Relaxed point defects in LaP7 (P21/c)

Each is one defect in a periodic cell, named by the atoms that it adds and removes. Nearby atoms may have rearranged, and its site needn't be the most stable one. Unless it was free, the lattice is the bulk crystal's, which may come from another functional.

Sn in place of one P atom (La8P55Sn, charge -1), loosely relaxed in r2SCAN:
64
Lattice="-6.5839 0 7.9767 -7.5111 0 -7.9753 0 -11.7608 0" pbc="T T T"
P -6.787 -0.888 -6.677
La -8.11 -9.926 -6.269
P -6.507 -7.194 -6.085
Sn -7.282 -3.276 -5.982
P -7.975 -6.266 -4.706
P -5.517 -9.867 -4.377
P -4.863 -0.143 -4.076
P -5.657 -3.705 -4.001
P -9.721 -11.609 -3.92
P -8.738 -8.074 -3.762
P -9.049 -1.872 -3.605
P -6.523 -5.508 -3.211
P -10.065 -4.7 -2.598
P -3.024 -4.692 -2.553
La -11.421 -7.657 -2.27
La -4.381 -7.664 -2.255
P -9.821 -10.405 -2.1
P -2.783 -10.433 -2.099
P -7.426 -8.469 -1.99
P -10.405 -2.589 -2.014
P -3.367 -2.58 -1.994
P -8.03 -4.56 -1.894
La -6.425 -1.795 -1.727
P -7.751 -10.581 -1.467
P -4.229 -11.368 -0.724
P -11.271 -11.33 -0.727
P -8.818 -7.79 -0.408
P -1.756 -7.771 -0.414
P -9.09 -2.211 -0.244
P -2.048 -2.243 -0.227
P -8.165 -5.761 -0.074
P -1.05 -5.759 -0.059
P -12.965 -6.043 0.036
P -5.997 -6.02 0.084
P -5.008 -9.565 0.236
P -12.031 -9.507 0.215
P -12.152 -4.072 0.247
P -5.334 -3.989 0.397
P -9.852 -0.398 0.715
P -2.818 -0.431 0.729
P -6.354 -1.182 1.458
La -7.684 -9.993 1.713
P -6.09 -7.224 1.901
P -10.736 -9.184 2.001
P -3.699 -9.208 2.001
P -6.692 -3.29 2.003
P -11.387 -1.291 2.043
P -4.286 -1.35 2.095
La -2.784 -4.182 2.245
La -9.752 -4.107 2.264
P -4.029 -7.095 2.539
P -11.042 -7.069 2.568
P -7.548 -6.291 3.28
P -5.074 -9.898 3.589
P -5.377 -3.66 3.784
P -4.381 -0.152 3.918
P -9.272 -11.63 4.057
P -8.304 -8.107 4.2
P -8.588 -1.885 4.386
P -6.121 -5.469 4.723
P -6.978 -8.476 5.968
P -7.562 -4.536 6.12
La -5.939 -1.786 6.28
P -7.296 -10.584 6.501

Sn in place of one P atom (La8P55Sn, charge +1), loosely relaxed in r2SCAN:
64
Lattice="-6.5839 0 7.9767 -7.5111 0 -7.9753 0 -11.7608 0" pbc="T T T"
P -6.796 -1.18 -6.533
La -8.131 -9.995 -6.257
P -6.55 -7.225 -6.09
P -7.122 -3.294 -5.993
P -8.016 -6.284 -4.714
P -5.531 -9.88 -4.376
P -5.799 -3.665 -4.229
P -4.848 -0.136 -4.039
P -9.703 -11.67 -3.922
P -8.789 -8.101 -3.795
P -9.058 -1.952 -3.495
P -6.551 -5.482 -3.293
P -3.036 -4.699 -2.578
Sn -10.46 -4.72 -2.417
La -11.511 -7.864 -2.306
La -4.404 -7.672 -2.284
P -9.813 -10.484 -2.103
P -2.782 -10.441 -2.086
P -3.343 -2.575 -2.052
P -7.476 -8.448 -2.01
P -7.935 -4.466 -1.946
P -10.395 -2.292 -1.787
La -6.39 -1.761 -1.706
P -7.751 -10.562 -1.448
P -11.277 -11.355 -0.695
P -4.23 -11.372 -0.719
P -1.782 -7.802 -0.428
P -8.869 -7.724 -0.447
P -2.035 -2.213 -0.283
P -1.079 -5.79 -0.138
P -8.157 -5.692 -0.143
P -9.02 -2.114 -0.116
P -5.979 -6.021 0.039
P -13.012 -6.049 0.057
P -5.023 -9.565 0.215
P -12.053 -9.554 0.26
P -12.353 -4.012 0.385
P -5.276 -4.003 0.357
P -2.804 -0.421 0.725
P -9.867 -0.324 0.809
P -6.291 -1.228 1.47
La -7.695 -9.974 1.706
P -6.084 -7.227 1.853
P -10.742 -9.165 2.016
P -3.696 -9.207 1.959
La -2.663 -4.153 1.991
P -6.577 -3.34 2.001
P -4.23 -1.373 2.111
P -11.322 -1.329 2.118
La -9.718 -4.1 2.27
P -4.023 -7.084 2.509
P -11.087 -7.049 2.559
P -7.553 -6.314 3.235
P -5.07 -9.921 3.542
P -5.256 -3.734 3.809
P -4.366 -0.162 3.914
P -9.256 -11.613 4.06
P -8.318 -8.114 4.183
P -8.551 -1.873 4.349
P -6.114 -5.545 4.687
P -7.005 -8.509 5.961
P -7.557 -4.56 6.041
La -5.957 -1.748 6.265
P -7.3 -10.609 6.523

Sn in place of one P atom (La8P55Sn, atomic moments summing to 0.5 μB), loosely relaxed in r2SCAN:
64
Lattice="-6.5839 0 7.9767 -7.5111 0 -7.9753 0 -11.7608 0" pbc="T T T"
P -6.79 -0.844 -6.698
La -8.119 -9.909 -6.264
P -6.509 -7.196 -6.079
Sn -7.184 -3.204 -5.955
P -7.947 -6.242 -4.69
P -5.523 -9.867 -4.376
P -4.866 -0.139 -4.069
P -5.644 -3.705 -3.97
P -9.711 -11.619 -3.946
P -8.75 -8.053 -3.765
P -9.002 -1.869 -3.594
P -6.517 -5.507 -3.188
P -10.075 -4.692 -2.593
P -3.027 -4.701 -2.551
La -11.438 -7.673 -2.275
La -4.382 -7.674 -2.252
P -9.811 -10.422 -2.122
P -2.782 -10.437 -2.1
P -7.44 -8.456 -1.986
P -10.4 -2.577 -2.023
P -3.358 -2.592 -1.974
P -8.032 -4.553 -1.884
La -6.404 -1.776 -1.695
P -7.748 -10.574 -1.476
P -4.22 -11.374 -0.721
P -11.272 -11.33 -0.746
P -8.833 -7.789 -0.404
P -1.766 -7.777 -0.415
P -9.088 -2.207 -0.252
P -2.031 -2.251 -0.203
P -8.175 -5.762 -0.069
P -1.06 -5.764 -0.073
P -12.985 -6.065 0.033
P -6.004 -6.031 0.08
P -5.01 -9.575 0.236
P -12.03 -9.514 0.213
P -12.18 -4.088 0.218
P -5.339 -4 0.397
P -9.86 -0.395 0.7
P -2.81 -0.432 0.736
P -6.349 -1.186 1.465
La -7.685 -9.998 1.716
P -6.098 -7.233 1.897
P -10.738 -9.186 2.002
P -3.7 -9.211 1.997
P -6.691 -3.293 2.001
P -11.399 -1.265 2.035
P -4.28 -1.354 2.096
La -2.84 -4.18 2.249
La -9.736 -4.124 2.261
P -4.039 -7.101 2.541
P -11.042 -7.069 2.565
P -7.553 -6.298 3.275
P -5.07 -9.903 3.588
P -5.382 -3.671 3.782
P -4.375 -0.157 3.915
P -9.274 -11.634 4.058
P -8.31 -8.114 4.198
P -8.595 -1.892 4.394
P -6.12 -5.487 4.717
P -6.985 -8.478 5.965
P -7.558 -4.541 6.104
La -5.951 -1.767 6.255
P -7.298 -10.585 6.504

Sn in place of one P atom (La8P55Sn, charge +2, atomic moments summing to 0.5 μB), loosely relaxed in r2SCAN:
64
Lattice="-6.5839 0 7.9767 -7.5111 0 -7.9753 0 -11.7608 0" pbc="T T T"
P -6.804 -1.193 -6.547
La -8.129 -9.963 -6.33
P -6.567 -7.172 -6.049
P -7.168 -3.293 -5.953
P -8.045 -6.291 -4.656
P -5.556 -9.873 -4.418
P -5.815 -3.694 -4.232
P -9.612 -0.069 -4.241
P -4.871 -0.116 -4.037
P -8.681 -8.203 -3.711
P -9.015 -2.021 -3.595
P -6.609 -5.459 -3.229
P -3.058 -4.673 -2.589
P -10.111 -4.661 -2.508
La -4.359 -7.623 -2.251
Sn -9.765 -10.461 -2.206
La -11.527 -7.406 -2.196
P -2.774 -10.396 -2.11
P -3.379 -2.561 -2.02
P -10.452 -2.544 -1.994
P -7.327 -8.415 -1.944
P -8.055 -4.523 -1.84
La -6.403 -1.76 -1.712
P -7.474 -10.499 -1.301
P -4.221 -11.318 -0.736
P -11.49 -11.37 -0.596
P -8.764 -7.789 -0.389
P -1.762 -7.774 -0.42
P -2.059 -2.237 -0.262
P -9.134 -2.142 -0.252
P -1.135 -5.737 -0.082
P -8.137 -5.755 -0.035
P -13.069 -5.959 0.114
P -5.952 -6.014 0.1
P -12.005 -9.401 0.218
P -4.959 -9.549 0.32
P -5.315 -3.975 0.394
P -12.396 -3.93 0.407
P -9.928 -0.354 0.732
P -2.818 -0.416 0.675
P -6.385 -1.17 1.405
La -7.63 -9.976 1.755
P -6.04 -7.219 1.923
P -3.585 -9.162 2.036
P -10.729 -9.144 2.015
P -6.69 -3.275 1.978
P -4.315 -1.333 2.008
P -11.335 -1.334 2.137
La -2.714 -4.131 2.232
La -9.721 -4.127 2.251
P -3.985 -7.057 2.616
P -11.085 -7.036 2.571
P -7.523 -6.279 3.26
P -4.853 -9.883 3.684
P -5.364 -3.625 3.754
P -4.298 -0.209 3.854
P -9.276 -11.597 4.05
P -8.293 -8.078 4.192
P -8.608 -1.862 4.356
P -6.133 -5.418 4.701
P -6.971 -8.439 5.957
P -7.601 -4.526 6.086
La -6.018 -1.765 6.201
P -7.276 -10.559 6.48
